Relaxed structures from a DFT study of Cu on Ge's site in Ge4Se3S (P-1)

They can include metastable forms and reference structures, such as a clean host or a free molecule. Learned potentials proposed many of the starting structures, and made any amorphous part.

A periodic cell (CuGe31S8Se24, charge -3), relaxed in r2SCAN+rVV10:
64
Lattice="-11.7588 0.0165 -0.0215 3.5389 -2.9523 -10.8487 -3.7098 -11.5476 0.0072" pbc="T T T"
Ge -11.843 -13.329 -9.699
Ge -6.99 -7.68 -9.566
Ge -9.406 -10.559 -9.538
Ge -4.579 -4.818 -9.532
Ge 1.287 -4.623 -9.502
Ge -5.832 -13.498 -9.448
Ge -1.017 -7.587 -9.41
Se -8.408 -13.834 -9.337
Se -5.833 -10.938 -9.254
Se -9.47 -8.021 -9.259
Se -7.097 -5.151 -9.291
Se -1.233 -5.026 -9.274
Se -2.527 -13.705 -9.248
Se -0.091 -10.883 -9.244
Ge -3.25 -10.696 -9.201
Se -3.499 -8.098 -9.24
S -8.819 -10.959 -7.162
Se -7.649 -2.154 -7.195
Se -6.511 -8.038 -7.076
S -4.139 -5.177 -7.15
S -9.982 -5.028 -7.144
Se -0.622 -7.869 -6.975
Se -1.918 -2.215 -6.999
Ge -8.793 -13.368 -6.833
S -3.07 -10.819 -6.781
Ge -6.455 -10.606 -6.805
Ge -4.01 -7.564 -6.805
Ge -1.761 -4.683 -6.777
Ge -7.628 -4.64 -6.788
Ge -9.954 -7.437 -6.744
Ge -2.813 -12.995 -5.787
Ge -12.697 -10.777 -5.652
Ge -1.947 -6.956 -4.434
Ge -10.163 -9.759 -4.166
Ge -4.447 -9.7 -4.215
Ge -7.893 -6.927 -4.152
Ge -11.277 -3.962 -4.194
Ge -5.521 -3.959 -4.159
Cu -8.979 -1.217 -4.213
Ge -3.24 -1.154 -4.228
Se -10.204 -12.257 -3.912
S -2.004 -9.362 -3.854
Se -11.232 -6.506 -3.906
S -8.959 -3.569 -3.902
Se -4.399 -12.24 -3.814
S -7.784 -9.329 -3.777
Se -5.403 -6.476 -3.799
S -3.141 -3.549 -3.828
Se -2.43 -6.458 -1.792
Se -9.459 -0.665 -1.773
Se -10.751 -9.361 -1.673
Se -4.816 -9.386 -1.696
Se -8.359 -6.448 -1.657
Se -11.848 -3.575 -1.687
Se -6.029 -3.549 -1.686
Se -3.553 -0.695 -1.692
Ge -8.556 -3.895 -1.569
Ge -2.607 -3.949 -1.456
Ge -6.097 -1.003 -1.452
Ge -13.257 -9.776 -1.352
Ge -7.336 -9.734 -1.36
Ge -10.858 -6.839 -1.376
Ge -4.85 -6.872 -1.243
Ge -0.089 -1.066 -1.213

A periodic cell (CuGe31S8Se24, charge -2, atomic moments summing to 0.6 μB), relaxed in r2SCAN+rVV10:
64
Lattice="-11.7588 0.0165 -0.0215 3.5389 -2.9523 -10.8487 -3.7098 -11.5476 0.0072" pbc="T T T"
Ge -11.835 -13.332 -9.687
Ge -9.42 -10.547 -9.559
Ge -6.998 -7.674 -9.578
Ge -4.521 -4.83 -9.514
Ge 1.323 -4.66 -9.501
Ge -5.763 -13.513 -9.421
Ge -1.024 -7.67 -9.405
Se -8.332 -13.846 -9.305
Se -9.49 -8.012 -9.264
Se -7.051 -5.146 -9.291
Se -2.504 -13.733 -9.189
Se -5.843 -10.966 -9.25
Se -0.103 -10.886 -9.216
Ge -3.279 -10.674 -9.234
Se -3.523 -8.093 -9.247
Se -1.183 -5.1 -9.238
S -8.864 -10.946 -7.174
Se -7.632 -2.158 -7.178
Se -6.508 -8.021 -7.083
S -4.092 -5.169 -7.131
S -9.979 -5.062 -7.134
Se -0.643 -7.946 -6.925
Se -1.804 -2.222 -6.929
Ge -8.821 -13.346 -6.824
S -3.164 -10.788 -6.803
Ge -6.497 -10.582 -6.813
Ge -4 -7.572 -6.798
Ge -7.612 -4.659 -6.778
Ge -9.925 -7.476 -6.739
Ge -1.705 -4.748 -6.748
Ge -2.97 -13.032 -5.904
Ge -12.76 -10.622 -5.733
Ge -1.993 -6.893 -4.357
Cu -8.915 -1.228 -4.306
Ge -4.479 -9.686 -4.2
Ge -7.898 -6.927 -4.158
Ge -11.252 -3.955 -4.197
Ge -3.251 -1.154 -4.223
Ge -10.175 -9.76 -4.149
Ge -5.5 -3.967 -4.147
Se -10.186 -12.253 -3.936
Se -11.253 -6.484 -3.905
S -8.939 -3.56 -3.947
Se -4.418 -12.232 -3.815
S -7.819 -9.335 -3.767
S -2.037 -9.309 -3.835
Se -5.408 -6.492 -3.785
S -3.121 -3.555 -3.82
Se -9.46 -0.653 -1.891
Se -2.437 -6.447 -1.757
Se -10.745 -9.352 -1.684
Se -4.833 -9.38 -1.689
Se -8.364 -6.422 -1.675
Se -11.838 -3.573 -1.714
Se -6.025 -3.549 -1.681
Se -3.574 -0.692 -1.691
Ge -8.553 -3.865 -1.589
Ge -6.114 -1.007 -1.462
Ge -10.856 -6.818 -1.378
Ge -2.607 -3.927 -1.449
Ge -13.244 -9.784 -1.346
Ge -7.344 -9.738 -1.342
Ge -4.871 -6.871 -1.225
Ge -0.067 -1.069 -1.226

A periodic cell (CuGe31S8Se24, atomic moments summing to 0.7 μB), relaxed in r2SCAN+rVV10:
64
Lattice="-11.7588 0.0165 -0.0215 3.5389 -2.9523 -10.8487 -3.7098 -11.5476 0.0072" pbc="T T T"
Ge -11.759 -13.427 -9.522
Ge -5.908 -13.419 -9.523
Ge -9.335 -10.554 -9.459
Ge -1.101 -7.66 -9.538
Ge -6.972 -7.63 -9.54
Ge -4.556 -4.778 -9.466
Ge 1.331 -4.794 -9.453
Ge -3.461 -10.57 -9.439
Se -9.467 -8.019 -9.25
Se -8.406 -13.793 -9.211
Se -2.506 -13.807 -9.219
Se -5.989 -10.889 -9.214
Se -0.093 -10.91 -9.214
Se -3.599 -8.033 -9.226
Se -7.068 -5.111 -9.222
Se -1.189 -5.136 -9.224
S -8.891 -10.891 -7.085
S -2.994 -10.923 -7.076
S -9.98 -5.127 -7.099
S -4.088 -5.128 -7.08
Se -6.561 -7.975 -7.034
Se -0.668 -8.006 -7.029
Se -7.67 -2.179 -7.013
Se -1.753 -2.221 -7.022
Ge -8.851 -13.308 -6.711
Ge -2.939 -13.347 -6.726
Ge -12.36 -10.537 -6.742
Ge -6.508 -10.517 -6.723
Ge -9.916 -7.544 -6.745
Ge -4.041 -7.536 -6.732
Ge -1.702 -4.76 -6.728
Ge -7.602 -4.724 -6.713
Ge -10.24 -9.719 -4.156
Ge -4.354 -9.727 -4.154
Ge -2.036 -6.937 -4.168
Ge 0.446 -3.971 -4.166
Ge -7.929 -6.916 -4.117
Ge -5.456 -3.917 -4.125
Ge -3.093 -1.129 -4.137
Se -4.255 -12.265 -3.868
Se -10.124 -12.214 -3.89
Se -11.289 -6.501 -3.862
Se -5.41 -6.467 -3.853
S -8.967 -3.696 -3.864
S -7.858 -9.329 -3.804
S -1.98 -9.344 -3.808
S -3.061 -3.547 -3.819
Cu -8.555 -1.546 -3.631
Se -4.877 -9.344 -1.663
Se -2.477 -6.434 -1.676
Se -11.835 -3.549 -1.68
Se -9.484 -0.603 -1.687
Se -10.787 -9.358 -1.65
Se -8.353 -6.495 -1.613
Se -5.976 -3.574 -1.645
Se -3.492 -0.679 -1.638
Ge -13.303 -9.669 -1.462
Ge -8.519 -3.957 -1.498
Ge -7.393 -9.685 -1.434
Ge -10.863 -6.84 -1.355
Ge -4.971 -6.811 -1.352
Ge -2.596 -3.894 -1.448
Ge -6.009 -1.03 -1.403
Ge -0.168 -1.039 -1.377

A periodic cell (CuGe71S18Se54, charge +1), relaxed in r2SCAN+rVV10:
144
Lattice="7.2487 8.5952 -10.8559 7.1351 8.7137 10.8612 10.3895 -8.62 10.8881" pbc="T T T"
S 5.515 6.384 -7.042
Se 7.834 9.342 -7
Ge 7.887 6.792 -6.695
Ge 10.339 9.731 -6.703
Ge 7.535 4.644 -4.116
Ge 13.424 4.637 -4.094
Ge 10.012 7.609 -4.119
Ge 12.327 10.418 -4.104
Se 10.053 5.058 -3.828
S 12.389 7.997 -3.776
Se 4.688 2.191 -1.637
Se 10.562 2.188 -1.638
Se 7.085 5.1 -1.621
Se 12.973 5.097 -1.605
Se 9.464 7.968 -1.638
Se 11.883 10.874 -1.614
Ge 13.925 1.848 -1.382
Ge 2.168 1.86 -1.406
Ge 8.043 1.852 -1.413
Ge 6.941 7.641 -1.423
Ge 12.834 7.632 -1.408
Ge 11.748 13.413 -1.412
Ge 4.587 4.722 -1.326
Ge 10.471 4.722 -1.329
Ge 9.38 10.505 -1.341
Ge 11.906 1.04 1.364
Ge 17.832 1.039 1.381
Ge 6.049 1.056 1.359
Ge 10.863 6.821 1.368
Ge 16.75 6.831 1.445
Ge 15.648 12.607 1.374
Ge 8.485 3.904 1.454
Ge 14.319 3.862 1.508
Ge 13.294 9.672 1.457
Se 9.413 0.661 1.648
Se 11.777 3.582 1.649
Se 3.55 0.679 1.673
Se 15.333 0.668 1.665
Se 17.781 3.522 1.664
Se 5.956 3.58 1.7
Se 8.359 6.443 1.652
Se 14.235 6.425 1.656
Se 10.768 9.352 1.677
Se 16.635 9.37 1.66
Se 13.147 12.212 1.654
Se 15.556 15.135 1.686
Cu 16.705 4.278 3.618
S 4.136 -2.215 3.814
S 10.005 -2.239 3.82
S 3.037 3.549 3.816
S 8.919 3.543 3.819
S 7.851 9.318 3.807
S 13.738 9.311 3.822
Se 6.471 0.711 3.856
Se 12.327 0.686 3.858
S 14.675 3.477 3.857
Se 5.39 6.484 3.872
Se 11.27 6.47 3.868
Se 17.187 6.532 3.933
Se 10.188 12.258 3.853
Se 16.058 12.265 3.87
Ge 8.986 1.124 4.137
Ge 11.308 3.919 4.134
Ge 7.909 6.893 4.137
Ge 13.796 6.881 4.131
Ge 16.118 9.698 4.142
Ge 12.709 12.673 4.136
Ge 6.512 -1.838 4.16
Ge 12.38 -1.848 4.171
Ge 14.854 1.126 4.17
Ge 5.407 3.93 4.179
Ge 19.666 6.891 4.183
Ge 10.228 9.707 4.157
Ge 18.575 12.669 4.153
Ge 8.652 -1.003 6.745
Ge 7.565 4.782 6.743
Ge 13.477 4.758 6.74
Ge 15.786 7.548 6.747
Ge 9.891 7.585 6.745
Ge 12.365 10.543 6.736
Ge 18.252 10.536 6.747
Ge 12.045 -3.966 6.774
Ge 14.515 -1 6.763
Ge 10.968 1.805 6.757
Ge 16.811 1.833 6.781
Ge 19.31 4.79 6.769
Ge 21.646 7.58 6.776
Se 7.596 2.231 7.04
Se 12.411 7.991 7.03
Se 14.559 -3.557 7.068
Se 8.69 -3.55 7.057
S 11.028 -0.615 7.103
S 16.891 -0.594 7.102
Se 13.489 2.206 7.053
Se 19.346 2.227 7.055
S 15.852 5.132 7.101
S 9.945 5.164 7.075
S 21.694 5.155 7.108
Se 18.3 7.986 7.063
S 14.738 10.937 7.079
S 20.623 10.929 7.11
Se 9.197 -6.417 9.241
Se 8.107 -0.64 9.229
Se 10.524 2.263 9.245
Se 7.026 5.144 9.229
Se 12.911 5.126 9.229
Se 9.45 8.036 9.244
Se 15.324 8.03 9.243
Se 11.605 -3.52 9.263
Se 13.984 -0.656 9.253
Se 16.4 2.249 9.281
Se 18.789 5.124 9.26
Se 21.207 8.028 9.273
Ge 10.388 4.801 9.447
Ge 11.463 -0.982 9.476
Ge 8.023 1.893 9.539
Ge 16.258 4.794 9.47
Ge 6.951 7.677 9.548
Ge 12.825 7.658 9.533
Ge 9.109 -3.89 9.572
Ge 13.897 1.878 9.554
Ge 18.705 7.655 9.561
Ge 14.274 3.984 12.235
Ge 20.161 3.979 12.24
Ge 13.002 -4.716 12.331
Ge 15.356 -1.806 12.263
Ge 11.921 1.082 12.315
Ge 17.8 1.062 12.324
Ge 16.703 6.836 12.313
Ge 10.827 6.857 12.308
Ge 22.601 6.852 12.337
Se 12.858 -2.182 12.536
Se 15.279 0.73 12.546
Se 11.773 3.616 12.517
Se 17.658 3.6 12.527
Se 14.185 6.514 12.538
Se 20.079 6.51 12.553
S 12.371 0.723 14.683
Se 14.693 3.645 14.733
Ge 14.74 1.096 15.029
Ge 17.211 4.055 15.018
Ge 16.872 1.94 17.622
Se 16.916 -0.606 17.936
S 19.248 2.326 17.975

A periodic cell (CuGe71S18Se54, charge -2, atomic moments summing to 0.6 μB), relaxed in r2SCAN+rVV10:
144
Lattice="7.2487 8.5952 -10.8559 7.1351 8.7137 10.8612 10.3895 -8.62 10.8881" pbc="T T T"
S 5.5 6.346 -7.099
Se 7.844 9.243 -7.04
Ge 7.887 6.702 -6.726
Ge 10.357 9.652 -6.721
Ge 7.523 4.649 -4.09
Ge 13.428 4.607 -4.084
Ge 10.001 7.594 -4.128
Ge 12.335 10.408 -4.113
Se 9.073 10.67 -3.99
S 11.492 13.716 -3.925
Se 10.059 5.038 -3.848
S 12.394 7.967 -3.803
Se 9.457 7.979 -1.657
Se 11.876 10.874 -1.653
Se 4.693 2.18 -1.63
Se 10.564 2.173 -1.618
Se 7.097 5.096 -1.607
Se 12.981 5.065 -1.605
Ge 6.913 7.671 -1.562
Ge 11.728 13.441 -1.602
Ge 13.926 1.763 -1.426
Ge 2.168 1.856 -1.425
Ge 8.034 1.862 -1.411
Ge 4.597 4.722 -1.36
Ge 12.836 7.61 -1.444
Ge 9.354 10.551 -1.44
Ge 10.464 4.704 -1.349
Ge 11.934 1.02 1.356
Ge 6.045 1.061 1.354
Ge 17.798 1.122 1.359
Ge 8.454 3.891 1.448
Ge 10.853 6.787 1.357
Ge 13.307 9.641 1.441
Ge 15.673 12.564 1.356
Ge 16.777 6.736 1.457
Se 3.541 0.68 1.633
Se 9.424 0.655 1.63
Ge 14.428 3.825 1.581
Se 8.342 6.438 1.626
Se 10.769 9.329 1.634
Se 16.648 9.319 1.626
Se 13.157 12.181 1.615
Se 15.559 15.105 1.637
Se 15.299 0.672 1.657
Se 11.851 3.548 1.656
Se 5.936 3.578 1.71
Se 14.255 6.38 1.659
Se 17.715 3.554 1.974
S 10.016 -2.261 3.786
S 4.145 -2.24 3.776
Se 6.466 0.686 3.842
S 3.05 3.526 3.828
S 8.924 3.527 3.799
Se 11.264 6.447 3.85
Se 5.377 6.505 3.824
S 7.842 9.331 3.751
S 13.752 9.281 3.799
Se 10.171 12.241 3.801
Se 16.065 12.221 3.849
Se 12.322 0.657 3.854
S 14.747 3.517 3.923
Se 17.113 6.5 3.935
Ge 6.523 -1.866 4.115
Ge 12.397 -1.884 4.122
Ge 8.987 1.104 4.118
Ge 11.32 3.888 4.127
Ge 13.8 6.849 4.119
Ge 7.897 6.905 4.105
Ge 16.149 9.634 4.115
Ge 10.22 9.697 4.104
Ge 12.698 12.643 4.09
Ge 14.834 1.157 4.155
Ge 5.428 3.967 4.233
Ge 19.581 6.92 4.166
Cu 17.019 4.006 4.437
Ge 19.065 4.348 5.887
Ge 17.005 1.955 6.322
Ge 8.655 -1.025 6.74
Ge 14.591 -1.036 6.692
Ge 10.971 1.795 6.734
Ge 13.39 4.804 6.727
Ge 15.73 7.633 6.745
Ge 12.363 10.547 6.747
Ge 12.061 -3.982 6.776
Ge 7.528 4.801 6.764
Ge 9.886 7.581 6.754
Ge 18.226 10.55 6.753
Se 8.709 -3.576 7.038
Se 14.578 -3.602 7.022
S 16.932 -0.719 6.973
Se 7.601 2.232 7.018
Se 13.472 2.226 7
Se 6.59 8.01 6.987
Se 12.414 7.991 7.021
Se 18.273 8.014 7.005
S 11.033 -0.64 7.073
S 9.938 5.165 7.078
S 15.722 5.236 7.091
S 14.734 10.928 7.083
S 20.622 10.9 7.08
Se 18.773 5.043 8.84
Se 16.449 2.274 8.943
Se 9.213 -6.455 9.246
Se 8.124 -0.666 9.215
Se 14.03 -0.667 9.187
Se 10.528 2.247 9.223
Se 7.062 5.117 9.243
Se 12.891 5.115 9.223
Se 21.23 7.944 9.203
Se 9.461 8.036 9.244
Se 11.621 -3.538 9.267
Se 15.317 8.043 9.251
Ge 11.506 -0.983 9.433
Ge 10.369 4.795 9.433
Ge 16.361 4.755 9.421
Ge 9.109 -3.915 9.549
Ge 8.026 1.877 9.506
Ge 14.007 1.884 9.457
Ge 18.726 7.474 9.458
Ge 12.814 7.649 9.519
Ge 6.95 7.652 9.493
Ge 15.326 -1.824 12.208
Ge 14.287 3.965 12.189
Ge 20.169 3.97 12.18
Ge 12.879 -4.709 12.325
Ge 11.919 1.06 12.29
Ge 17.787 1.051 12.267
Ge 16.712 6.831 12.273
Ge 10.825 6.852 12.275
Ge 22.603 6.852 12.284
Se 17.654 3.601 12.439
Se 12.823 -2.165 12.527
Se 15.264 0.723 12.487
Se 11.777 3.606 12.47
Se 14.186 6.501 12.491
Se 20.069 6.498 12.488
S 12.365 0.753 14.669
Se 14.7 3.638 14.701
Ge 17.224 4.033 14.942
Ge 14.752 1.086 14.988
Ge 11.334 4.042 14.962
Ge 14.455 -1.156 17.559
Ge 16.881 1.92 17.62
S 19.262 2.309 17.952

A periodic cell (CuGe71S18Se54, atomic moments summing to 0.8 μB), relaxed in r2SCAN+rVV10:
144
Lattice="7.2487 8.5952 -10.8559 7.1351 8.7137 10.8612 10.3895 -8.62 10.8881" pbc="T T T"
S 5.514 6.394 -7.051
Ge 7.893 6.796 -6.71
Ge 10.345 9.738 -6.723
Ge 7.546 4.637 -4.115
Ge 13.433 4.636 -4.092
Ge 10.019 7.605 -4.118
Ge 12.336 10.414 -4.106
Se 10.067 5.052 -3.833
S 12.4 7.99 -3.779
Se 4.699 2.184 -1.639
Se 10.576 2.181 -1.635
Se 7.102 5.095 -1.622
Se 12.988 5.087 -1.6
Se 9.48 7.96 -1.636
Se 11.897 10.866 -1.614
Ge 8.052 1.845 -1.419
Ge 13.937 1.843 -1.395
Ge 2.176 1.855 -1.417
Ge 6.953 7.636 -1.432
Ge 12.844 7.624 -1.412
Ge 11.757 13.406 -1.423
Ge 4.599 4.717 -1.341
Ge 10.482 4.716 -1.336
Ge 9.391 10.498 -1.349
Ge 11.913 1.047 1.367
Ge 17.835 1.038 1.374
Ge 6.054 1.059 1.358
Ge 10.869 6.825 1.372
Ge 16.756 6.834 1.446
Ge 15.653 12.61 1.371
Ge 8.493 3.908 1.456
Ge 14.328 3.868 1.516
Ge 13.302 9.678 1.456
Se 3.55 0.69 1.648
Se 9.416 0.669 1.642
Se 17.788 3.525 1.643
Se 11.783 3.588 1.648
Se 8.362 6.448 1.639
Se 13.149 12.219 1.641
Se 15.328 0.675 1.653
Se 5.961 3.586 1.677
Se 14.237 6.433 1.653
Se 10.772 9.358 1.664
Se 16.639 9.376 1.654
Se 15.558 15.141 1.665
Cu 16.713 4.278 3.592
S 4.137 -2.208 3.807
S 10.012 -2.233 3.817
S 3.044 3.56 3.803
S 8.92 3.551 3.819
S 7.855 9.327 3.801
S 13.743 9.318 3.82
Se 10.186 12.262 3.85
Se 6.464 0.717 3.858
Se 12.331 0.692 3.862
Se 18.221 0.728 3.88
S 14.682 3.49 3.864
Se 5.39 6.493 3.864
Se 11.273 6.48 3.869
Se 17.186 6.535 3.937
Se 16.058 12.273 3.869
Ge 6.516 -1.834 4.148
Ge 8.985 1.127 4.132
Ge 11.312 3.926 4.135
Ge 7.913 6.899 4.124
Ge 13.804 6.888 4.128
Ge 10.236 9.71 4.145
Ge 16.127 9.707 4.138
Ge 12.71 12.681 4.124
Ge 18.578 12.677 4.144
Ge 12.391 -1.845 4.158
Ge 14.863 1.131 4.153
Ge 5.417 3.937 4.157
Ge 19.671 6.889 4.163
Ge 8.656 -1.008 6.749
Ge 13.48 4.749 6.733
Ge 7.572 4.777 6.739
Ge 15.798 7.542 6.737
Ge 9.901 7.58 6.744
Ge 12.373 10.538 6.736
Ge 18.258 10.533 6.749
Ge 12.058 -3.973 6.769
Ge 14.527 -1.006 6.756
Ge 10.975 1.799 6.759
Ge 16.826 1.825 6.774
Ge 19.317 4.781 6.763
Ge 21.652 7.572 6.772
Se 8.704 -3.557 7.047
Se 7.611 2.224 7.031
Se 13.498 2.199 7.045
Se 19.363 2.217 7.048
Se 12.425 7.985 7.024
Se 14.577 -3.563 7.05
S 11.036 -0.623 7.096
S 16.906 -0.602 7.091
S 15.858 5.124 7.088
S 21.703 5.146 7.097
S 9.956 5.157 7.071
Se 18.312 7.981 7.051
S 14.75 10.928 7.076
S 20.633 10.924 7.098
Se 9.211 -6.427 9.236
Se 13.998 -0.666 9.247
Se 8.119 -0.649 9.233
Se 10.537 2.256 9.248
Se 7.036 5.134 9.224
Se 12.921 5.117 9.223
Se 9.462 8.03 9.241
Se 15.337 8.022 9.236
Se 11.623 -3.53 9.259
Se 16.412 2.245 9.273
Se 18.798 5.115 9.252
Se 21.221 8.02 9.269
Ge 10.396 4.795 9.441
Ge 11.475 -0.992 9.467
Ge 8.032 1.887 9.53
Ge 13.908 1.868 9.545
Ge 16.265 4.79 9.456
Ge 18.715 7.649 9.549
Ge 6.957 7.67 9.528
Ge 12.836 7.651 9.524
Ge 9.123 -3.899 9.562
Ge 14.279 3.99 12.232
Ge 20.164 3.983 12.238
Ge 13.014 -4.709 12.321
Ge 15.362 -1.798 12.254
Ge 11.924 1.088 12.312
Ge 17.808 1.068 12.32
Ge 16.707 6.844 12.311
Ge 10.831 6.865 12.3
Ge 22.602 6.856 12.329
Se 12.861 -2.17 12.52
Se 15.282 0.739 12.532
Se 11.774 3.624 12.508
Se 17.658 3.607 12.513
Se 14.185 6.522 12.526
Se 20.076 6.517 12.538
S 12.374 0.726 14.678
Se 14.695 3.652 14.73
Ge 14.745 1.1 15.014
Ge 17.217 4.059 15.006
Ge 16.882 1.932 17.616
Se 16.928 -0.618 17.916
S 19.26 2.317 17.963

A periodic cell (CuGe71S18Se54, charge -1), relaxed in r2SCAN+rVV10:
144
Lattice="7.2487 8.5952 -10.8559 7.1351 8.7137 10.8612 10.3895 -8.62 10.8881" pbc="T T T"
S 5.505 6.412 -7.063
Ge 7.892 6.818 -6.72
Ge 10.337 9.756 -6.742
Ge 7.554 4.64 -4.126
Ge 10.021 7.606 -4.123
Se 10.083 5.052 -3.849
S 12.409 7.984 -3.792
Se 4.699 2.184 -1.641
Se 10.577 2.176 -1.628
Se 7.12 5.09 -1.635
Se 13.001 5.076 -1.613
Se 9.484 7.96 -1.637
Se 11.908 10.858 -1.631
Ge 8.052 1.838 -1.427
Ge 13.942 1.837 -1.408
Ge 2.172 1.857 -1.44
Ge 4.608 4.718 -1.352
Ge 6.956 7.634 -1.447
Ge 12.848 7.618 -1.419
Ge 9.396 10.498 -1.357
Ge 11.758 13.404 -1.436
Ge 10.487 4.711 -1.343
Ge 17.836 1.031 1.332
Ge 6.057 1.066 1.351
Ge 11.916 1.065 1.37
Ge 10.872 6.825 1.371
Ge 15.663 12.61 1.372
Ge 8.502 3.907 1.453
Ge 16.768 6.83 1.482
Ge 13.313 9.689 1.456
Se 3.545 0.705 1.622
Se 9.408 0.684 1.641
Se 15.307 0.707 1.645
Se 17.812 3.522 1.555
Se 5.976 3.595 1.638
Se 11.792 3.597 1.632
Ge 14.354 3.876 1.56
Se 8.357 6.457 1.633
Se 10.781 9.364 1.644
Se 13.15 12.238 1.637
Se 14.236 6.452 1.662
Se 16.638 9.389 1.652
Se 15.559 15.141 1.652
Cu 16.721 4.264 3.477
S 4.135 -2.201 3.806
S 10.009 -2.221 3.817
Se 18.21 0.738 3.849
S 3.05 3.575 3.783
S 8.915 3.556 3.819
Se 5.385 6.495 3.85
S 7.854 9.335 3.794
S 13.741 9.331 3.823
Se 10.182 12.273 3.847
Se 6.455 0.719 3.858
Se 12.323 0.697 3.869
S 14.679 3.538 3.907
Se 11.272 6.487 3.872
Se 16.059 12.274 3.869
Se 17.162 6.525 3.963
Ge 6.517 -1.829 4.137
Ge 12.395 -1.835 4.147
Ge 8.98 1.134 4.136
Ge 14.86 1.172 4.145
Ge 5.426 3.936 4.127
Ge 11.317 3.926 4.128
Ge 7.909 6.906 4.118
Ge 13.81 6.9 4.132
Ge 19.647 6.886 4.141
Ge 10.24 9.718 4.126
Ge 16.134 9.709 4.141
Ge 12.711 12.704 4.122
Ge 18.579 12.684 4.14
Ge 12.072 -3.975 6.733
Ge 8.653 -1.016 6.749
Ge 14.53 -1.007 6.741
Ge 5.096 1.813 6.733
Ge 10.977 1.79 6.747
Ge 16.836 1.811 6.745
Ge 13.48 4.745 6.719
Ge 7.57 4.775 6.733
Ge 19.321 4.782 6.748
Ge 15.807 7.541 6.71
Ge 9.899 7.579 6.736
Ge 12.371 10.548 6.735
Ge 18.257 10.537 6.746
Ge 6.197 -3.964 6.753
Se 8.718 -3.56 7.039
Se 14.598 -3.563 7.024
Se 7.625 2.22 7.013
Se 13.502 2.195 7.041
Se 19.376 2.217 7.034
Se 12.423 7.998 7.017
Se 18.324 7.988 7.041
S 11.039 -0.631 7.076
S 16.915 -0.614 7.067
S 15.861 5.125 7.076
S 21.711 5.142 7.082
S 9.955 5.154 7.065
S 14.756 10.932 7.063
S 20.639 10.92 7.08
Se 9.217 -6.451 9.217
Se 11.656 -3.535 9.222
Se 8.123 -0.653 9.235
Se 14.005 -0.667 9.241
Se 10.541 2.247 9.239
Se 16.42 2.241 9.25
Se 7.036 5.125 9.22
Se 12.921 5.114 9.224
Se 18.797 5.114 9.246
Se 9.463 8.027 9.228
Se 15.351 8.015 9.228
Se 21.228 8.008 9.251
Ge 11.481 -0.999 9.448
Ge 10.397 4.792 9.435
Ge 16.263 4.791 9.445
Ge 8.031 1.882 9.52
Ge 13.913 1.865 9.546
Ge 12.846 7.646 9.516
Ge 18.718 7.647 9.546
Ge 6.951 7.666 9.508
Ge 9.156 -3.923 9.568
Ge 15.351 -1.785 12.24
Ge 14.28 4.002 12.225
Ge 20.165 3.998 12.233
Ge 13.036 -4.705 12.285
Ge 11.918 1.097 12.316
Ge 17.808 1.078 12.314
Ge 10.83 6.876 12.294
Ge 16.71 6.857 12.308
Ge 22.593 6.884 12.321
Se 12.845 -2.151 12.503
Se 15.282 0.754 12.517
Se 11.773 3.644 12.503
Se 17.655 3.622 12.511
Se 14.186 6.534 12.507
Se 20.068 6.53 12.521
S 12.372 0.738 14.678
Se 14.69 3.66 14.73
Ge 14.746 1.105 15.003
Ge 17.214 4.072 15.004
Ge 14.406 -1.03 17.603
Ge 16.88 1.928 17.593
Se 16.938 -0.623 17.883
S 19.264 2.314 17.935
